Relaxed crystal structures

MnCoAs (Pnma), relaxed in r2SCAN:
{"group": "Pnma", "cell": {"a": 6.277, "b": 3.668, "c": 6.921}, "sites": [["Mn", "4c", 0.0274, 0.25, 0.6745], ["Co", "4c", 0.1374, 0.25, 0.0628], ["As", "4c", 0.764, 0.25, 0.1243]]}

FeCoAs (P-62m), relaxed in r2SCAN:
{"group": "P-62m", "cell": {"a": 6.005, "c": 3.59}, "sites": [["Co", "3f", 0.2531, 0, 0], ["Fe", "3g", 0.5945, 0, 0.5], ["As", "2c", "1/3", "2/3", 0], ["As", "1b", 0, 0, 0.5]]}

MnCoAs (P-62m), relaxed in r2SCAN:
{"group": "P-62m", "cell": {"a": 6.103, "c": 3.669}, "sites": [["Co", "3f", 0.2461, 0, 0], ["Mn", "3g", 0.5763, 0, 0.5], ["As", "2c", "1/3", "2/3", 0], ["As", "1b", 0, 0, 0.5]]}

MnCoAs (Pnma), relaxed in r2SCAN:
{"group": "Pnma", "cell": {"a": 6.145, "b": 3.807, "c": 6.83}, "sites": [["Mn", "4c", 0.0161, 0.25, 0.683], ["Co", "4c", 0.1487, 0.25, 0.0564], ["As", "4c", 0.7723, 0.25, 0.1231]]}

Mn3Co2RuAs3 (Amm2), relaxed in r2SCAN:
{"group": "Amm2", "cell": {"a": 3.654, "b": 10.646, "c": 6.344}, "sites": [["Ru", "2a", 0, 0, 0.256], ["Co", "4d", 0, 0.1241, 0.878], ["Mn", "2b", 0.5, 0, 0.5983], ["Mn", "4e", 0.5, 0.2911, 0.7225], ["As", "4d", 0, 0.3296, 0.0139], ["As", "2b", 0.5, 0, 0.9963]]}

TiMnCo2As2 (Pmn21), relaxed in r2SCAN:
{"group": "Pmn2_1", "cell": {"a": 3.755, "b": 6.161, "c": 6.936}, "sites": [["Mn", "2a", 0, 0.7743, 0.675], ["Ti", "2a", 0, 0.2673, 0.807], ["Co", "2a", 0, 0.8922, 0.0504], ["Co", "2a", 0, 0.3964, 0.4308], ["As", "2a", 0, 0.5165, 0.113], ["As", "2a", 0, 0.0186, 0.3725]]}

MnCoAs (F-43m), relaxed in r2SCAN:
{"group": "F-43m", "cell": {"a": 5.54}, "sites": [["As", "4a", 0, 0, 0], ["Mn", "4b", 0.5, 0.5, 0.5], ["Co", "4c", 0.25, 0.25, 0.25]]}

VMnCo2As2 (I-42d), relaxed in r2SCAN:
{"group": "I-42d", "cell": {"a": 5.506, "c": 11.059}, "sites": [["Mn", "4a", 0, 0, 0], ["V", "4b", 0, 0, 0.5], ["Co", "8d", 0.2718, 0.25, 0.125], ["As", "8c", 0, 0, 0.246]]}

VMn2Co3As3 (Imm2), relaxed in r2SCAN:
{"group": "Imm2", "cell": {"a": 3.904, "b": 11.721, "c": 5.527}, "sites": [["V", "2a", 0, 0, 0], ["Mn", "4d", 0, 0.334, 0.0015], ["As", "2a", 0, 0, 0.498], ["As", "4d", 0, 0.3307, 0.5044], ["Co", "2b", 0, 0.5, 0.7321], ["Co", "4d", 0, 0.1581, 0.7645]]}

LaCo2As2 (I4/mmm), relaxed in r2SCAN:
{"group": "I4/mmm", "cell": {"a": 4.067, "c": 10.44}, "sites": [["La", "2a", 0, 0, 0], ["Co", "4d", 0, 0.5, 0.25], ["As", "4e", 0, 0, 0.3588]]}

MoMn2Co3As3 (Imm2), relaxed in r2SCAN:
{"group": "Imm2", "cell": {"a": 3.949, "b": 11.822, "c": 5.573}, "sites": [["Mo", "2a", 0, 0, 0], ["Mn", "4d", 0, 0.3345, -0.0003], ["As", "2a", 0, 0, 0.4955], ["As", "4d", 0, 0.3274, 0.501], ["Co", "2b", 0, 0.5, 0.7299], ["Co", "4d", 0, 0.1593, 0.7602]]}

VMn2Co3As3 (C2221), relaxed in r2SCAN:
{"group": "C222_1", "cell": {"a": 16.574, "b": 5.525, "c": 5.521}, "sites": [["V", "4a", 0.9168, 0, 0], ["Mn", "4a", 0.2503, 0, 0], ["Mn", "4a", 0.5834, 0, 0], ["As", "4a", 0.0841, 0, 0], ["As", "4a", 0.4186, 0, 0], ["As", "4a", 0.7484, 0, 0], ["Co", "4b", 0, 0.2308, 0.25], ["Co", "8c", 0.3372, 0.2626, 0.2362]]}

VMn2Co3As3 (Pmmn), relaxed in r2SCAN:
{"group": "Pmmn", "origin": 2, "cell": {"a": 3.745, "b": 11.319, "c": 5.79}, "sites": [["V", "2a", 0.25, 0.25, 0.6822], ["Mn", "4e", 0.25, 0.5815, 0.6784], ["As", "2a", 0.25, 0.25, 0.2486], ["As", "4e", 0.25, 0.5867, 0.2436], ["Co", "2b", 0.25, 0.75, -0.005], ["Co", "4e", 0.25, 0.0828, 0.0053]]}

VMn2Co3As3 (Amm2), relaxed in r2SCAN:
{"group": "Amm2", "cell": {"a": 3.665, "b": 10.494, "c": 6.202}, "sites": [["Co", "2a", 0, 0, 0.247], ["Co", "4d", 0, 0.1252, 0.8766], ["V", "2b", 0.5, 0, 0.5852], ["Mn", "4e", 0.5, 0.2951, 0.7146], ["As", "4d", 0, 0.3359, 0.0053], ["As", "2b", 0.5, 0, 0.996]]}
